Relaxed structures: P63mc GaN(10-10) on Pmn21 Ag3PS4(110)

4 cells of GaN(10-10) on 1 of Ag3PS4(110), with [1-210] along [001]; the film is strained by +1.9% and −1.6% in the plane and −0.2% along its normal. The learned potential PET-MAD placed the film on the substrate, for up to three pairs of terminations. DFT then relaxed up to 6 Å on each side of the interface, with the rest of the substrate held and the rest of the film rigid, and the same atoms of each slab alone.

The strained slab of P63mc GaN(10-10) alone (56 Ga and 56 N atoms), relaxed in r2SCAN+rVV10:
112
Lattice="6.4887 0 0 0 10.2028 0 0 0 30.72" pbc="T T F"
N 2.76 0.872 6.708
N 6.004 0.872 6.708
N 2.76 5.973 6.708
N 6.004 5.973 6.708
Ga 2.76 2.667 6.938
Ga 6.004 2.667 6.938
Ga 2.76 7.769 6.938
Ga 6.004 7.769 6.938
Ga 1.138 0.285 7.485
Ga 4.382 0.285 7.485
Ga 1.138 5.387 7.485
Ga 4.382 5.387 7.485
N 1.138 3.449 7.557
N 4.382 3.449 7.557
N 1.138 8.55 7.556
N 4.382 8.55 7.556
N 1.138 0.87 9.422
N 4.382 0.87 9.422
N 1.138 5.971 9.422
N 4.382 5.971 9.422
Ga 1.138 2.8 9.455
Ga 4.382 2.8 9.455
Ga 1.138 7.901 9.455
Ga 4.382 7.901 9.455
Ga 2.76 0.279 10.304
Ga 6.004 0.279 10.304
N 2.76 3.432 10.308
N 6.004 3.432 10.308
Ga 2.76 5.381 10.304
Ga 6.004 5.381 10.304
N 2.76 8.533 10.308
N 6.004 8.533 10.308
N 2.76 0.873 12.164
N 6.004 0.873 12.164
Ga 2.76 2.817 12.155
Ga 6.005 2.817 12.155
N 2.76 5.974 12.164
N 6.004 5.974 12.164
Ga 2.76 7.919 12.155
Ga 6.005 7.919 12.155
Ga 1.137 0.266 13.066
Ga 4.382 0.266 13.066
N 1.138 3.422 13.057
N 4.383 3.422 13.057
Ga 1.137 5.367 13.066
Ga 4.382 5.367 13.066
N 1.138 8.524 13.057
N 4.383 8.524 13.057
N 1.137 0.873 14.914
N 4.382 0.873 14.914
Ga 1.138 2.817 14.905
Ga 4.383 2.817 14.905
N 1.137 5.974 14.914
N 4.382 5.974 14.914
Ga 1.138 7.919 14.905
Ga 4.383 7.919 14.905
Ga 2.76 0.266 15.816
Ga 6.004 0.266 15.816
N 2.76 3.422 15.807
N 6.005 3.422 15.807
Ga 2.76 5.367 15.816
Ga 6.004 5.367 15.816
N 2.76 8.524 15.807
N 6.005 8.524 15.807
N 2.76 0.873 17.664
N 6.004 0.873 17.664
Ga 2.76 2.817 17.655
Ga 6.005 2.817 17.655
N 2.76 5.974 17.664
N 6.004 5.974 17.664
Ga 2.76 7.919 17.655
Ga 6.005 7.919 17.655
Ga 1.137 0.266 18.565
Ga 4.382 0.266 18.565
N 1.138 3.422 18.557
N 4.383 3.422 18.557
Ga 1.137 5.367 18.565
Ga 4.382 5.367 18.565
N 1.138 8.524 18.557
N 4.383 8.524 18.557
N 1.138 0.882 20.413
N 4.382 0.882 20.413
Ga 1.139 2.831 20.415
Ga 4.384 2.831 20.415
N 1.138 5.984 20.413
N 4.382 5.984 20.413
Ga 1.139 7.933 20.415
Ga 4.384 7.933 20.415
Ga 2.761 0.251 21.26
Ga 6.005 0.251 21.26
N 2.761 3.421 21.303
N 6.005 3.421 21.303
Ga 2.761 5.353 21.26
Ga 6.005 5.353 21.26
N 2.761 8.522 21.303
N 6.005 8.522 21.303
N 2.761 0.9 23.164
N 6.006 0.9 23.164
Ga 2.764 2.836 23.23
Ga 6.008 2.836 23.23
N 2.761 6.002 23.164
N 6.006 6.002 23.164
Ga 2.764 7.938 23.23
Ga 6.008 7.938 23.23
Ga 1.139 0.116 23.771
Ga 4.383 0.116 23.771
Ga 1.139 5.217 23.771
Ga 4.383 5.217 23.771
N 1.141 3.423 24.023
N 4.385 3.423 24.023
N 1.141 8.524 24.023
N 4.385 8.524 24.023
